Relaxed structures: In0.5Ga0.5As/In0.125Al0.875As on In0.25Al0.75As(001)

Each layer is strained to the substrate's lattice, and an alloy is one quasirandom cell.

Bulk In0.5Ga0.5As, strained in its (001) plane (16 As, 8 Ga and 8 In atoms), relaxed in r2SCAN+rVV10:
32
Lattice="8.1614 0 0 0 8.1614 0 0 0 11.9263" pbc="T T T"
Ga 4.112 4.112 0.691
Ga 8.124 4.119 0.679
Ga 4.119 8.124 0.701
In 8.126 8.127 0.694
As 2.036 4.083 2.006
As 2.148 0.004 2.119
As 6.118 4.182 2.123
As 6.014 8.058 2.237
In 2.084 2.083 3.674
In 6.084 2.076 3.68
In 2.077 6.085 3.669
Ga 6.081 6.081 3.669
As 8.054 6.12 5.094
As 0.005 2.035 5.218
As 4.186 6.016 5.218
As 4.082 2.147 5.341
Ga 4.12 4.121 6.766
In 8.126 4.118 6.756
In 4.118 8.125 6.768
In 8.119 8.118 6.762
As 2.144 4.188 8.198
As 6.02 4.084 8.313
As 2.036 8.053 8.316
As 6.119 0.004 8.431
In 2.074 2.076 9.741
Ga 2.078 6.082 9.735
Ga 6.09 6.089 9.745
Ga 6.083 2.078 9.757
As 0.003 6.018 11.073
As 8.057 2.145 11.181
As 4.085 6.117 11.181
As 4.183 2.038 11.289

Bulk In0.125Al0.875As, strained in its (001) plane (In0.125Al0.875As), relaxed in r2SCAN+rVV10:
{"group": "C2", "cell": {"a": 11.542, "b": 11.542, "c": 11.32, "beta": 90.0}, "sites": [["Al", "4c", 0.1232, 0.3749, 0.8729], ["Al", "4c", 0.1233, 0.3751, 0.3771], ["Al", "4c", 0.1247, 0.623, 0.6225], ["Al", "4c", 0.1249, 0.1269, 0.1272], ["Al", "4c", 0.125, 0.1269, 0.6232], ["Al", "4c", 0.1253, 0.623, 0.1271], ["Al", "4c", 0.1268, 0.8748, 0.3771], ["As", "2a", 0, 0.2501, 0], ["As", "2a", 0, 0.738, 0], ["As", "2b", 0, 0.2514, 0.5], ["As", "2b", 0, 0.75, 0.5], ["As", "4c", 0.0008, 0.4992, 0.2522], ["As", "4c", 0.006, 0.0059, 0.2576], ["As", "4c", 0.2436, 0.2445, 0.2597], ["As", "4c", 0.244, 0.5062, 0.9924], ["As", "4c", 0.2494, 0.4993, 0.4979], ["As", "4c", 0.2499, 0.25, 0.7499], ["In", "4c", 0.127, 0.8754, 0.8729]]}

A superlattice of the two layers (20 Al, 48 As, 12 Ga and 16 In atoms), relaxed in r2SCAN:
96
Lattice="8.1614 0 0 0 8.1614 0 0 0 34.8693" pbc="T T T"
Ga 4.076 4.116 0.742
Ga 8.16 4.123 0.697
Ga 4.079 8.118 0.719
In 8.156 8.122 0.75
As 2.028 4.114 2.08
As 6.126 4.16 2.117
As 2.155 8.142 2.193
As 6.002 8.07 2.232
In 2.084 2.085 3.706
In 6.085 2.073 3.7
Ga 6.079 6.076 3.658
In 2.073 6.087 3.756
As 8.027 6.119 5.125
As 0.002 2.032 5.243
As 4.21 6.013 5.247
As 4.087 2.149 5.366
Ga 4.129 4.119 6.793
In 8.12 4.115 6.78
In 4.122 8.126 6.788
In 8.11 8.117 6.786
As 2.145 4.188 8.217
As 6.02 4.083 8.341
As 2.034 8.051 8.331
As 6.117 0.006 8.455
In 2.073 2.073 9.756
Ga 6.083 2.077 9.777
Ga 2.077 6.083 9.754
Ga 6.091 6.092 9.766
As 0.001 6.014 11.093
As 8.054 2.152 11.197
As 4.086 6.123 11.198
As 4.185 2.03 11.304
Ga 4.114 4.109 12.615
Ga 8.115 4.118 12.633
In 8.121 8.13 12.621
Ga 4.125 8.124 12.657
As 2.049 4.073 13.927
As 2.133 0.016 14.045
As 6.095 4.188 14.073
As 6.033 8.051 14.19
In 2.086 2.086 15.607
In 6.078 2.076 15.619
In 2.077 6.084 15.56
Ga 6.074 6.08 15.638
As 8.091 6.014 17.027
As 0.006 2.144 17.156
As 4.137 6.101 17.163
As 4.078 2.051 17.291
Al 0.005 4.119 18.57
Al 4.077 4.113 18.611
In 0.011 8.12 18.558
Al 4.075 8.123 18.582
As 2.031 4.106 20.011
As 6.132 4.19 19.95
As 6.03 8.056 20.023
As 2.134 8.144 20.084
Al 2.052 2.057 21.425
In 6.114 2.059 21.45
Al 2.052 6.11 21.462
Al 6.112 6.107 21.467
As 0.105 2.04 22.916
As 3.977 2.048 22.932
As 0.003 6.122 22.85
As 4.08 6.11 22.868
Al 0.018 4.093 24.267
Al 4.067 4.092 24.268
Al 0.017 8.15 24.268
Al 4.065 8.149 24.271
As 6.124 0.003 25.649
As 6.113 4.078 25.633
As 2.053 4.091 25.658
As 2.039 8.153 25.675
Al 2.055 2.052 27.042
Al 6.108 2.051 27.04
Al 2.054 6.112 27.038
Al 6.107 6.112 27.035
As 0.002 2.133 28.391
As 0.012 6.029 28.371
As 4.068 6.131 28.442
As 4.08 2.031 28.462
Al 4.065 4.092 29.827
Al 0.023 4.093 29.858
In 0.027 8.152 29.879
Al 4.061 8.151 29.867
As 6.108 4.177 31.175
As 2.064 4.073 31.278
As 6.02 8.068 31.306
As 2.148 0.013 31.408
In 6.089 2.081 32.722
Al 2.072 6.088 32.715
Al 6.088 6.082 32.708
Al 2.079 2.079 32.759
As 8.158 6.039 34.037
As 4.082 6.097 34.147
As 0.083 2.126 34.167
As 4.006 2.054 34.277
